Relaxed structures: Fm-3m Pt(111) on Fm-3m ZrC(100)

5 cells of Pt(111) on 3 of ZrC(100), with [1-21] along [001]; the film is strained by +1.5% and −2.4% in the plane and +0.8% along its normal. The learned potential PET-MAD placed the film on the substrate, for up to three pairs of terminations. DFT then relaxed up to 6 Å on each side of the interface, with the rest of the substrate held and the rest of the film rigid, and the same atoms of each slab alone.

The interface (C15Pt30Zr15), relaxed in r2SCAN+rVV10:
60
Lattice="3.3272 3.3272 0 -6.6543 3.3272 0 0 0 38.4" pbc="T T F"
C -1.665 1.66 7.608
C -4.992 4.987 7.608
C -1.665 4.987 7.608
Zr -3.33 3.326 7.684
Zr -0.003 3.326 7.684
Zr 3.324 3.326 7.684
C -3.33 3.325 9.938
C -0.003 3.325 9.938
C 3.324 3.325 9.938
Zr -1.665 1.665 9.976
Zr 1.662 1.665 9.976
Zr -1.665 4.992 9.976
Zr 0 0 12.297
C -1.664 1.664 12.297
C 1.664 1.664 12.297
Zr -3.327 3.327 12.297
Zr 0 3.327 12.297
C -1.664 4.991 12.297
C -3.324 3.331 14.608
Zr -1.66 4.994 14.633
C -0.01 0.015 14.654
Zr -1.652 1.655 14.653
Zr 1.656 1.676 14.654
C 0.017 3.318 14.653
Zr -3.32 3.334 16.861
C -1.66 4.996 16.867
C -1.676 1.694 16.988
Zr -0.018 3.35 17.002
C -4.961 4.98 16.986
Zr -3.306 6.639 17.004
Pt -1.606 5.049 18.942
Pt -2.158 2.241 19.066
Pt -4.416 4.495 19.061
Pt 0.382 3.027 19.642
Pt -0.298 0.384 19.653
Pt -3.87 2.794 21.324
Pt -1.262 3.503 21.619
Pt -3.154 5.403 21.626
Pt 0.866 1.471 21.821
Pt 1.456 4.193 21.813
Pt -5.338 3.233 23.945
Pt -2.732 3.905 23.885
Pt -0.085 4.622 23.943
Pt -0.701 1.973 23.997
Pt 1.998 2.609 23.996
Pt -0.217 0.395 26.22
Pt -2.213 2.391 26.22
Pt 0.448 3.057 26.22
Pt -4.21 4.387 26.22
Pt -1.548 5.053 26.22
Pt 0.9 1.511 28.485
Pt -3.758 2.842 28.485
Pt -1.096 3.508 28.485
Pt 1.566 4.173 28.485
Pt -3.092 5.504 28.485
Pt -0.645 1.963 30.79
Pt 2.016 2.629 30.79
Pt -5.304 3.294 30.79
Pt -2.642 3.959 30.79
Pt 0.02 4.625 30.79

The strained slab of Fm-3m Pt(111) alone (Pt30), relaxed in r2SCAN+rVV10:
30
Lattice="3.3272 3.3272 0 -6.6543 3.3272 0 0 0 25.6" pbc="T T F"
Pt -0.348 0.353 7.149
Pt -2.344 2.349 7.149
Pt 0.317 3.014 7.149
Pt -4.341 4.345 7.148
Pt -1.679 5.011 7.149
Pt 0.797 1.473 9.432
Pt -3.861 2.804 9.432
Pt -1.199 3.47 9.432
Pt 1.463 4.135 9.432
Pt -3.196 5.466 9.432
Pt -0.717 1.945 11.681
Pt 1.945 2.61 11.681
Pt -5.375 3.276 11.681
Pt -2.713 3.941 11.681
Pt -0.051 4.606 11.681
Pt -0.241 0.416 13.931
Pt -2.237 2.412 13.931
Pt 0.425 3.078 13.931
Pt -4.233 4.409 13.931
Pt -1.572 5.074 13.931
Pt 0.877 1.533 16.196
Pt -3.781 2.864 16.196
Pt -1.12 3.529 16.196
Pt 1.542 4.194 16.196
Pt -3.116 5.525 16.196
Pt -0.669 1.984 18.501
Pt 1.993 2.65 18.501
Pt -5.327 3.315 18.501
Pt -2.665 3.981 18.501
Pt -0.004 4.646 18.501
